Relaxed structures: P-3m1 MgBe2N2(10-11) on I-42d CuBSe2(110)

2 cells of MgBe2N2(10-11) on 1 of CuBSe2(110), with [1-210] along [1-11]; the film is strained by +4.3% and +3.8% in the plane and −1.7% along its normal. The learned potential PET-MAD placed the film on the substrate, for up to three pairs of terminations. DFT then relaxed up to 6 Å on each side of the interface, with the rest of the substrate held and the rest of the film rigid, and the same atoms of each slab alone.

The interface (10 B, 28 Be, 10 Cu, 14 Mg, 28 N and 20 Se atoms), relaxed in r2SCAN+rVV10:
110
Lattice="6.0952 0 0 -1.5329 5.8993 0 0 0 48" pbc="T T F"
Se 5.229 0.95 6.89
Se 1.321 3.395 7.544
Cu 1.894 5.713 7.821
B -0.532 2.562 7.889
Cu 5.966 0.221 9.054
Se 4.337 3.617 9.085
B 2.36 2.938 9.265
Se 2.181 0.868 9.472
Se 1.467 3.819 10.965
Cu -0.732 2.962 11.146
B 1.508 5.894 11.144
Se 5.033 0.606 11.279
Se 1.989 0.601 12.823
B 0 0 12.995
Cu 2.281 2.95 12.995
Se 4.48 3.823 13.167
Se 5.247 0.874 14.688
Cu 3.048 0 14.86
B -0.767 2.95 14.86
Se 1.222 3.551 15.032
Se 4.27 3.551 16.552
Cu 0 0 16.724
B 2.281 2.95 16.724
Se 2.199 0.874 16.896
Se 1.433 3.823 18.416
B 3.048 0 18.588
Cu -0.767 2.95 18.588
Se 5.037 0.601 18.761
Se 1.978 0.594 20.299
B 4.548 5.873 20.431
Cu 2.283 2.955 20.455
Se 4.489 3.805 20.609
Se 5.238 0.87 22.098
B -0.69 2.945 22.29
Se 1.255 3.657 22.495
Cu 2.907 0.344 22.561
B 2.501 2.478 23.562
Cu -1.288 5.66 23.837
Se 4.329 3.331 24.004
Se 2.058 0.958 24.685
Be 4.608 3.774 26.939
Be 1.549 3.793 26.971
N 0.029 4.55 27.211
N 3.08 4.553 27.201
Mg 0.04 0.477 27.321
Mg 3.119 0.478 27.295
N 4.606 2.161 27.549
N 1.55 2.178 27.558
Be 0.024 2.918 28.076
Be 3.084 2.915 28.069
Be 0.034 4.957 28.93
Be 3.08 4.952 28.933
N -1.493 5.781 29.442
N 1.556 5.781 29.439
Mg 1.562 1.6 29.611
Mg 4.606 1.601 29.612
N 0.031 3.348 29.772
N 3.08 3.348 29.767
Be 1.554 4.17 30.278
Be 4.605 4.17 30.279
Be 0.039 0.255 31.16
Be 3.087 0.255 31.16
N 1.56 1.083 31.685
N 4.608 1.083 31.685
Mg 0.034 2.816 31.835
Mg 3.082 2.816 31.835
N 1.555 4.551 31.983
N 4.603 4.551 31.983
Be 0.029 5.377 32.508
Be 3.077 5.377 32.508
Be 1.561 1.447 33.393
Be 4.609 1.447 33.393
N 0.035 2.276 33.919
N 3.082 2.276 33.919
Mg 1.556 4.009 34.069
Mg 4.604 4.009 34.069
N 0.029 5.743 34.216
N 3.077 5.743 34.216
Be 0.036 0.67 34.741
Be 3.084 0.67 34.741
Be 0.035 2.64 35.627
Be 3.083 2.64 35.627
N 1.557 3.468 36.153
N 4.604 3.468 36.153
Mg 0.03 5.201 36.303
Mg 3.078 5.201 36.303
N 0.037 1.036 36.45
N 3.084 1.036 36.45
Be 1.558 1.863 36.975
Be 4.606 1.863 36.975
Be 1.556 3.846 37.852
Be 4.603 3.846 37.852
N 0.03 4.673 38.359
N 3.078 4.673 38.359
Mg 0.038 0.508 38.521
Mg 3.085 0.508 38.521
N 1.556 2.238 38.683
N 4.604 2.238 38.683
Be 0.03 3.064 39.199
Be 3.078 3.064 39.199
Be 0.028 5.099 40.068
Be 3.076 5.099 40.068
N -1.496 5.843 40.593
N 1.551 5.843 40.593
Mg 1.561 1.64 40.81
Mg 4.608 1.64 40.81
N 0.027 3.448 40.916
N 3.074 3.448 40.916
Be 1.55 4.218 41.174
Be 4.597 4.218 41.174

The strained slab of P-3m1 MgBe2N2(10-11) alone (28 Be, 14 Mg and 28 N atoms), relaxed in r2SCAN+rVV10:
70
Lattice="6.0952 0 0 -1.5329 5.8993 0 0 0 28" pbc="T T F"
Be 1.553 3.786 6.888
Be 4.601 3.786 6.888
N 0.029 4.555 7.141
N 3.077 4.555 7.141
Mg 0.034 0.472 7.259
Mg 3.082 0.472 7.259
N 1.554 2.163 7.467
N 4.601 2.163 7.467
Be 0.029 2.914 7.996
Be 3.077 2.914 7.996
Be 0.028 4.949 8.866
Be 3.075 4.949 8.866
N -1.497 5.778 9.376
N 1.55 5.778 9.376
Mg 1.556 1.602 9.544
Mg 4.603 1.602 9.545
N 0.028 3.341 9.698
N 3.076 3.341 9.698
Be 1.552 4.166 10.212
Be 4.599 4.166 10.212
Be 0.035 0.251 11.092
Be 3.083 0.251 11.092
N 1.556 1.079 11.618
N 4.604 1.079 11.618
Mg 0.03 2.812 11.768
Mg 3.078 2.812 11.768
N 1.551 4.547 11.915
N 4.598 4.547 11.915
Be 0.025 5.373 12.44
Be 3.072 5.373 12.44
Be 1.557 1.444 13.326
Be 4.604 1.444 13.326
N 0.031 2.272 13.851
N 3.078 2.272 13.851
Mg 1.552 4.005 14.002
Mg 4.6 4.005 14.002
N 0.025 5.739 14.149
N 3.073 5.739 14.149
Be 0.032 0.667 14.674
Be 3.08 0.667 14.674
Be 0.031 2.636 15.559
Be 3.079 2.636 15.559
N 1.553 3.464 16.085
N 4.6 3.464 16.085
Mg 0.026 5.197 16.235
Mg 3.074 5.197 16.235
N 0.032 1.032 16.383
N 3.08 1.032 16.383
Be 1.554 1.859 16.907
Be 4.602 1.859 16.907
Be 1.552 3.842 17.784
Be 4.599 3.842 17.784
N 0.026 4.669 18.291
N 3.073 4.669 18.291
Mg 0.034 0.504 18.454
Mg 3.081 0.504 18.454
N 1.552 2.234 18.615
N 4.6 2.234 18.615
Be 0.026 3.061 19.132
Be 3.074 3.061 19.132
Be 0.024 5.096 20
Be 3.072 5.096 20
N -1.501 5.839 20.526
N 1.547 5.839 20.526
Mg 1.557 1.636 20.742
Mg 4.604 1.636 20.742
N 0.023 3.444 20.849
N 3.07 3.444 20.849
Be 1.546 4.214 21.107
Be 4.593 4.214 21.107
